Relaxed structures: I4/mmm Rb2HgO2(110) on Fm-3m CaF2(110)

2 cells of Rb2HgO2(110) on 4 of CaF2(110), with [1-11] along [1-10]; the film is strained by +3.0% and −1.9% in the plane and −1.0% along its normal. The learned potential PET-MAD placed the film on the substrate, for up to three pairs of terminations. DFT then relaxed up to 6 Å on each side of the interface, with the rest of the substrate held and the rest of the film rigid, and the same atoms of each slab alone.

The interface (40 Ca, 80 F, 14 Hg, 28 O and 28 Rb atoms), relaxed in r2SCAN+rVV10:
190
Lattice="-7.6747 0 0 -3.8374 -10.8537 0 0 0 50.4" pbc="T T F"
F -7.672 -9.428 6.794
F -3.835 -9.428 6.794
F -7.671 -6.854 6.802
F -3.834 -6.854 6.802
F -7.672 -4.001 6.794
F -3.835 -4.001 6.794
F -7.671 -1.427 6.802
F -3.834 -1.427 6.802
Ca -9.591 -8.141 6.981
Ca -5.753 -8.141 6.981
Ca -5.753 -2.714 6.981
Ca -1.916 -2.714 6.981
Ca -7.673 -5.427 8.653
Ca -3.836 -5.427 8.653
Ca -7.673 0 8.653
Ca -3.836 0 8.653
F -9.591 -9.505 8.756
F -5.754 -9.505 8.756
F -9.591 -6.776 8.758
F -5.754 -6.776 8.758
F -5.754 -4.078 8.756
F -1.917 -4.078 8.756
F -5.754 -1.349 8.758
F -1.916 -1.349 8.758
F -7.673 -9.499 10.639
F -3.836 -9.499 10.639
F -7.674 -6.783 10.64
F -3.836 -6.783 10.64
F -7.673 -4.072 10.639
F -3.836 -4.072 10.639
F -7.674 -1.356 10.64
F -3.836 -1.356 10.64
Ca -9.593 -8.14 10.675
Ca -5.755 -8.14 10.675
Ca -5.755 -2.713 10.675
Ca -1.918 -2.713 10.675
F -9.593 -9.497 12.569
F -5.756 -9.497 12.569
F -9.593 -6.784 12.569
F -5.756 -6.784 12.569
Ca -7.675 -5.427 12.569
Ca -3.837 -5.427 12.569
F -5.756 -4.07 12.569
F -1.919 -4.07 12.569
F -5.756 -1.357 12.569
F -1.919 -1.357 12.569
Ca -3.837 0 12.569
Ca 0 0 12.569
F -7.675 -9.497 14.488
F -3.837 -9.497 14.488
Ca -9.593 -8.14 14.488
Ca -5.756 -8.14 14.488
F -7.675 -6.784 14.488
F -3.837 -6.784 14.488
F -7.675 -4.07 14.488
F -3.837 -4.07 14.488
Ca -5.756 -2.713 14.488
Ca -1.919 -2.713 14.488
F -7.675 -1.357 14.488
F -3.837 -1.357 14.488
F -9.593 -9.497 16.407
F -5.756 -9.497 16.407
F -9.593 -6.784 16.407
F -5.756 -6.784 16.407
Ca -7.675 -5.427 16.407
Ca -3.837 -5.427 16.407
F -5.756 -4.07 16.407
F -1.919 -4.07 16.407
F -5.756 -1.357 16.407
F -1.919 -1.357 16.407
Ca -3.837 0 16.407
Ca 0 0 16.407
F -7.675 -9.497 18.325
F -3.837 -9.497 18.325
Ca -9.593 -8.14 18.325
Ca -5.756 -8.14 18.325
F -7.675 -6.784 18.325
F -3.837 -6.784 18.325
F -7.675 -4.07 18.325
F -3.837 -4.07 18.325
Ca -5.756 -2.713 18.325
Ca -1.919 -2.713 18.325
F -7.675 -1.357 18.325
F -3.837 -1.357 18.325
Ca -11.502 -10.846 20.234
Ca -7.668 -10.843 20.228
Ca -7.685 -5.434 20.234
Ca -3.844 -5.438 20.228
F -5.767 -4.08 20.227
F -1.93 -4.083 20.212
F -5.744 -1.344 20.212
F -1.907 -1.347 20.227
F -9.581 -9.486 20.262
F -5.748 -9.488 20.261
F -9.605 -6.795 20.261
F -5.763 -6.792 20.261
F -3.848 -4.071 22.098
F -7.719 -4.045 22.107
Ca -5.738 -2.705 22.141
Ca -1.936 -2.722 22.141
F -7.63 -1.382 22.107
F -3.826 -1.355 22.098
F -7.656 -9.476 22.181
F -3.812 -9.504 22.176
Ca -9.593 -8.14 22.234
Ca -5.755 -8.14 22.223
F -7.699 -6.776 22.176
F -3.855 -6.805 22.181
F -5.807 -4.12 23.944
F -1.866 -1.307 23.944
Ca -3.953 -5.417 23.994
Ca -7.739 -5.328 23.995
Ca -7.608 -0.099 23.995
Ca -3.72 -0.009 23.994
F -5.662 -9.495 24.149
F -5.848 -6.785 24.149
F -2.032 -4.06 24.066
F -5.641 -1.367 24.066
F -9.56 -9.506 24.168
F -9.626 -6.775 24.169
Rb -4.029 -8.355 26.133
Rb -7.474 -7.925 26.136
O -7.853 -5.115 26.346
O -7.494 -0.311 26.345
O -7.428 -10.741 26.365
O -4.081 -5.54 26.364
Rb -5.831 -3.365 26.476
Rb -1.84 -2.061 26.476
Hg -2.128 -5.368 26.551
Hg -5.544 -0.058 26.55
Rb -6.363 -10.07 29.062
O -3.801 -8.714 29.123
Hg -9.587 -8.141 29.147
O -7.699 -7.568 29.125
Rb -5.137 -6.212 29.064
Rb -8.137 -4.611 29.317
O -5.715 -3.277 29.309
O -1.949 -2.151 29.31
Rb -7.202 -0.818 29.317
Hg -3.832 -2.714 29.353
Hg -8.629 -10.846 32.071
O -6.724 -10.357 32.071
Rb -4.213 -8.967 32.07
Rb -7.288 -7.312 32.071
O -4.774 -5.925 32.067
Hg -2.873 -5.419 32.071
O -8.643 -4.93 32.071
Rb -6.132 -3.541 32.07
Rb -1.532 -1.885 32.071
O -6.693 -0.498 32.067
Rb -6.328 -10.025 34.932
O -3.815 -8.639 34.928
Hg -9.589 -8.132 34.932
O -7.684 -7.644 34.932
Rb -5.173 -6.254 34.931
Rb -8.247 -4.598 34.932
O -5.733 -3.212 34.928
Hg -3.833 -2.706 34.932
O -1.928 -2.217 34.932
Rb -7.091 -0.827 34.931
Hg -8.629 -10.846 37.793
O -6.724 -10.357 37.793
Rb -4.213 -8.967 37.792
Rb -7.288 -7.312 37.793
O -4.774 -5.925 37.789
Hg -2.873 -5.419 37.793
O -8.643 -4.93 37.793
Rb -6.132 -3.541 37.792
Rb -1.532 -1.885 37.793
O -6.693 -0.498 37.789
Rb -6.351 -9.983 40.646
Rb -5.159 -6.286 40.645
Rb -8.269 -4.557 40.646
Rb -7.077 -0.859 40.645
O -3.767 -8.83 40.71
Hg -9.592 -8.133 40.708
O -7.743 -7.442 40.709
O -5.686 -3.403 40.71
Hg -3.837 -2.706 40.708
O -1.987 -2.015 40.709
Hg -8.639 -10.85 43.493
O -6.81 -10.114 43.474
O -4.711 -6.164 43.479
Hg -2.883 -5.423 43.493
O -8.729 -4.688 43.474
O -6.63 -0.738 43.479
Rb -4.227 -9.055 43.56
Rb -7.289 -7.217 43.56
Rb -6.146 -3.628 43.56
Rb -1.533 -1.791 43.56

The strained slab of I4/mmm Rb2HgO2(110) alone (14 Hg, 28 O and 28 Rb atoms), relaxed in r2SCAN+rVV10:
70
Lattice="-7.6747 0 0 -3.8374 -10.8537 0 0 0 30.72" pbc="T T F"
Rb -4.22 -9.064 6.733
Rb -7.287 -7.211 6.731
Rb -6.142 -3.637 6.734
Rb -1.531 -1.784 6.733
O -6.807 -10.109 6.818
O -4.704 -6.172 6.81
Hg -2.878 -5.424 6.798
O -8.725 -4.683 6.815
O -6.624 -0.746 6.811
Hg -4.798 0.001 6.801
Rb -6.345 -9.978 9.646
O -3.758 -8.834 9.582
Hg -9.585 -8.135 9.587
O -7.737 -7.442 9.585
Rb -5.149 -6.296 9.645
Rb -8.268 -4.552 9.645
O -5.679 -3.406 9.582
Hg -3.832 -2.708 9.587
O -1.982 -2.016 9.585
Rb -7.071 -0.869 9.646
Hg -8.621 -10.848 12.5
O -6.717 -10.36 12.5
Rb -4.205 -8.97 12.498
Rb -7.28 -7.314 12.5
O -4.766 -5.928 12.496
Hg -2.865 -5.422 12.5
O -8.635 -4.933 12.5
Rb -6.124 -3.543 12.498
Rb -1.524 -1.887 12.5
O -6.685 -0.501 12.496
Rb -6.32 -10.028 15.361
O -3.807 -8.641 15.357
Hg -9.581 -8.135 15.361
O -7.676 -7.646 15.361
Rb -5.165 -6.256 15.36
Rb -8.239 -4.601 15.361
O -5.725 -3.214 15.357
Hg -3.825 -2.708 15.361
O -1.92 -2.219 15.361
Rb -7.083 -0.83 15.36
Hg -8.621 -10.848 18.222
O -6.717 -10.36 18.222
Rb -4.205 -8.97 18.221
Rb -7.28 -7.314 18.222
O -4.766 -5.928 18.218
Hg -2.865 -5.422 18.222
O -8.635 -4.933 18.222
Rb -6.124 -3.543 18.221
Rb -1.524 -1.887 18.222
O -6.685 -0.501 18.218
Rb -6.343 -9.986 21.075
O -3.759 -8.833 21.139
Hg -9.585 -8.136 21.137
O -7.736 -7.444 21.138
Rb -5.151 -6.289 21.073
Rb -8.261 -4.559 21.075
O -5.678 -3.406 21.139
Hg -3.829 -2.709 21.137
O -1.979 -2.017 21.138
Rb -7.07 -0.862 21.073
Hg -8.631 -10.852 23.922
O -6.802 -10.117 23.903
O -4.703 -6.167 23.908
Hg -2.875 -5.426 23.922
O -8.721 -4.69 23.903
O -6.622 -0.74 23.908
Rb -4.219 -9.057 23.989
Rb -7.282 -7.22 23.989
Rb -6.138 -3.63 23.989
Rb -1.525 -1.793 23.989
